Relaxed point defects in Lu3Ga5O12 (Ia-3d)

Each is one defect in a periodic cell, named by the atoms that it adds and removes. Nearby atoms may have rearranged, and its site needn't be the most stable one. Unless it was free, the lattice is the bulk crystal's, which may come from another functional.

One interstitial Zn atom (Ga20Lu12O48Zn, charge +2), loosely relaxed in r2SCAN:
81
Lattice="6.0858 6.0858 -6.0858 6.0858 6.0858 6.0858 6.0858 -6.0858 -6.0858" pbc="T T T"
O 11.736 0.26 -10.223
Zn 10.688 1.669 -9.628
O 13.371 2.354 -8.918
Ga 10.549 -0.692 -8.786
O 9.528 0.878 -8.333
Ga 12.23 3.027 -7.621
O 8.47 3.363 -7.34
O 7.875 -0.32 -6.75
O 12.861 4.281 -6.463
O 11.513 1.828 -6.437
O 6.701 -4.222 -6.285
Ga 9.18 -1.445 -6.124
Lu 9.146 1.521 -6.092
Ga 9.142 4.575 -6.11
Lu 15.182 4.571 -6.129
Ga 18.215 6.056 -6.059
O 6.81 1.869 -5.797
O 10.39 -0.297 -5.385
O 7.926 5.782 -5.422
O 13.945 6.451 -5.414
O 8.549 -2.69 -4.948
O 14.44 2.675 -4.912
O 9.837 3.378 -4.911
Lu 6.373 -2.679 -4.653
Ga 6.09 3.058 -4.598
Lu 12.143 3.066 -4.581
O 11.823 5.401 -4.3
O 6.418 -0.574 -4.247
O 12.491 0.741 -4.237
O 15.412 4.795 -3.886
O 8.831 1.231 -3.769
O 9.453 7.31 -3.77
O 4.86 2.389 -3.386
O 7.314 3.733 -3.413
O 13.402 8.445 -3.369
Lu 10.656 0.008 -3.054
Lu 4.585 0.18 -3.079
Ga 15.118 3.025 -3.121
Ga 9.142 3.058 -3.089
Lu 7.614 6.06 -3.056
Ga 10.645 6.094 -3.072
Lu 13.666 6.077 -3.072
Ga 7.644 0.065 -3.025
O 4.873 -2.531 -2.83
O 10.943 2.34 -2.721
O 13.33 3.736 -2.701
O 8.794 -1.216 -2.394
O 9.463 4.877 -2.372
O 2.7 1.319 -2.26
O 11.837 6.821 -1.878
O 6.428 0.744 -1.835
O 5.962 5.317 -1.725
Lu 6.195 3.035 -1.511
Ga 12.121 3.028 -1.505
O 3.846 3.737 -1.453
Lu 12.133 9.135 -1.526
O 8.449 2.756 -1.253
O 9.805 8.816 -1.24
O 4.254 -0.329 -0.78
O 10.316 0.337 -0.696
O 7.953 6.422 -0.713
O 11.46 4.311 -0.342
Ga 9.064 1.523 -0.065
Lu 9.15 4.617 -0.069
Ga 12.162 6.174 -0.053
Ga 6.056 0.011 -0.029
Lu 3.019 1.491 0.022
Ga 9.138 7.624 -0.021
Ga 6.156 6.095 0.053
O 5.314 1.879 0.274
O 11.444 10.307 0.266
O 6.872 4.24 0.396
O 10.376 6.466 0.68
O 9.712 2.726 1.216
Ga 6.065 3.034 1.51
O 8.835 5.07 2.336
O 4.887 3.749 2.717
Ga 3.087 3.035 3.03
Ga 8.91 3.353 3.004
Ga 7.586 6.209 3.091
O 6.427 5.42 4.269

One interstitial Zn atom (Ga20Lu12O48Zn), loosely relaxed in r2SCAN:
81
Lattice="6.0858 6.0858 -6.0858 6.0858 6.0858 6.0858 6.0858 -6.0858 -6.0858" pbc="T T T"
O 11.861 0.686 -10.333
Ga 10.634 -0.189 -9.265
O 13.332 2.355 -8.738
O 9.562 1.153 -8.493
Zn 11.483 1.887 -8.054
O 8.456 3.309 -7.314
O 7.923 -0.315 -6.851
O 6.781 -4.251 -6.427
O 12.935 4.274 -6.252
O 11.368 1.716 -6.221
Ga 9.081 -1.542 -6.104
Ga 9.158 4.54 -6.132
Lu 15.244 4.548 -6.072
Lu 9.077 1.481 -5.982
O 6.77 1.857 -5.789
O 7.939 5.746 -5.422
O 14.022 6.456 -5.378
O 10.301 -0.416 -5.325
O 8.416 -2.74 -4.863
O 14.492 2.655 -4.87
O 9.779 3.373 -4.857
Lu 6.083 -2.974 -4.653
Ga 6.077 3.023 -4.564
Lu 12.152 3.018 -4.629
O 6.384 -0.591 -4.441
O 11.838 5.417 -4.257
O 12.514 0.65 -4.211
O 15.467 4.79 -3.795
O 8.748 1.175 -3.717
O 9.419 7.29 -3.734
O 4.841 2.342 -3.39
O 7.267 3.755 -3.362
O 13.398 8.398 -3.369
Lu 4.611 0.032 -3.082
Ga 10.636 6.084 -3.059
Lu 13.676 6.063 -3.069
Ga 7.537 -0.062 -3.017
Lu 10.653 0.004 -3.023
Ga 9.105 3.023 -3.044
Lu 7.632 6.037 -3.047
Ga 9.179 9.109 -3.048
O 4.823 -2.498 -2.757
O 10.927 2.31 -2.743
O 13.362 3.717 -2.74
O 9.452 4.869 -2.359
O 8.966 -1.221 -2.302
O 2.727 1.18 -2.313
Ga 6.616 -1.973 -1.984
O 11.838 6.81 -1.873
O 6.429 0.91 -1.797
O 5.726 5.431 -1.839
Ga 12.142 3.013 -1.569
Lu 6.062 3.059 -1.517
Lu 12.18 9.141 -1.513
O 8.438 2.75 -1.225
O 3.713 3.363 -1.236
O 9.824 8.775 -1.204
O 4.299 -0.349 -0.73
O 10.372 0.339 -0.671
O 7.859 6.369 -0.716
O 11.45 4.25 -0.4
Ga 12.132 6.122 -0.092
Ga 0.026 -0.001 -0.012
Ga 6.107 0.058 0.015
Lu 3.048 1.501 -0.005
Ga 9.136 1.537 -0.038
Lu 9.135 4.565 -0.017
Ga 9.061 7.583 -0.032
Ga 6.06 6.024 0.091
O 6.782 4.227 0.333
O 5.333 1.839 0.355
O 11.469 10.355 0.354
O 10.3 6.411 0.648
O 9.831 2.732 1.172
Ga 6.093 3.016 1.529
O 8.83 4.876 2.339
O 4.909 3.7 2.731
Ga 9.079 3.039 2.988
Ga 9.076 9.06 3.032
Ga 7.629 6.053 3.066
O 6.428 5.354 4.272

One interstitial Zn atom (Ga20Lu12O48Zn, charge +1, atomic moments summing to 0.8 μB), loosely relaxed in r2SCAN:
81
Lattice="6.0858 6.0858 -6.0858 6.0858 6.0858 6.0858 6.0858 -6.0858 -6.0858" pbc="T T T"
O 11.854 0.682 -10.34
Ga 10.642 -0.19 -9.254
O 13.321 2.38 -8.768
O 9.582 1.181 -8.493
Zn 11.46 1.924 -8.064
Ga 12.784 4.089 -8.073
O 8.469 3.313 -7.318
O 7.924 -0.307 -6.829
O 6.767 -4.273 -6.442
O 12.923 4.295 -6.28
O 11.395 1.723 -6.235
Ga 9.09 -1.545 -6.108
Ga 9.159 4.547 -6.127
Lu 9.108 1.497 -6.009
Lu 15.237 4.547 -6.036
O 6.783 1.838 -5.758
O 7.926 5.736 -5.419
O 14.016 6.452 -5.362
O 10.305 -0.414 -5.333
O 8.41 -2.752 -4.88
O 14.496 2.658 -4.871
O 9.805 3.389 -4.861
Lu 6.072 -3.027 -4.677
Ga 6.079 3.025 -4.555
Lu 12.152 3.017 -4.623
O 6.402 -0.639 -4.355
O 12.488 0.643 -4.203
O 11.845 5.412 -4.24
O 15.468 4.798 -3.783
O 8.815 1.219 -3.749
O 9.419 7.273 -3.739
O 4.854 2.333 -3.372
O 7.283 3.742 -3.357
O 13.382 8.414 -3.359
Lu 4.567 0.03 -3.076
Ga 7.563 0.088 -3.1
Lu 7.627 6.013 -3.055
Lu 13.674 6.073 -3.054
Ga 9.179 9.082 -3.084
Lu 10.653 -0.015 -3.033
Ga 9.139 3.052 -3.043
Ga 10.642 6.084 -3.041
O 4.88 -2.413 -2.754
O 10.94 2.314 -2.735
O 13.373 3.729 -2.737
O 8.735 -1.238 -2.343
O 2.715 1.179 -2.323
O 9.459 4.868 -2.34
O 11.834 6.815 -1.851
O 6.423 0.803 -1.816
O 5.735 5.41 -1.841
Ga 12.158 3.023 -1.57
Lu 6.069 3.045 -1.51
Lu 12.175 9.126 -1.501
O 8.433 2.723 -1.23
O 3.719 3.356 -1.236
O 9.793 8.809 -1.224
O 4.289 -0.331 -0.719
O 10.34 0.295 -0.704
O 7.87 6.375 -0.718
O 11.474 4.255 -0.379
Ga 12.146 6.107 -0.061
Ga 6.089 0.053 0.048
Lu 3.036 1.496 -0.015
Ga 9.136 1.522 -0.032
Lu 9.13 4.562 -0.019
Ga 9.078 7.587 -0.037
Ga 6.067 6.025 0.08
O 5.35 1.842 0.348
O 6.786 4.228 0.333
O 11.461 10.341 0.36
O 10.319 6.412 0.656
O 9.834 2.724 1.181
Ga 6.081 3.034 1.535
O 8.819 4.876 2.333
O 4.875 3.725 2.738
Ga 9.077 3.056 2.987
Ga 9.08 9.065 3.037
Ga 7.611 6.05 3.068
O 6.418 5.336 4.27
Ga 6.103 6.066 6.065
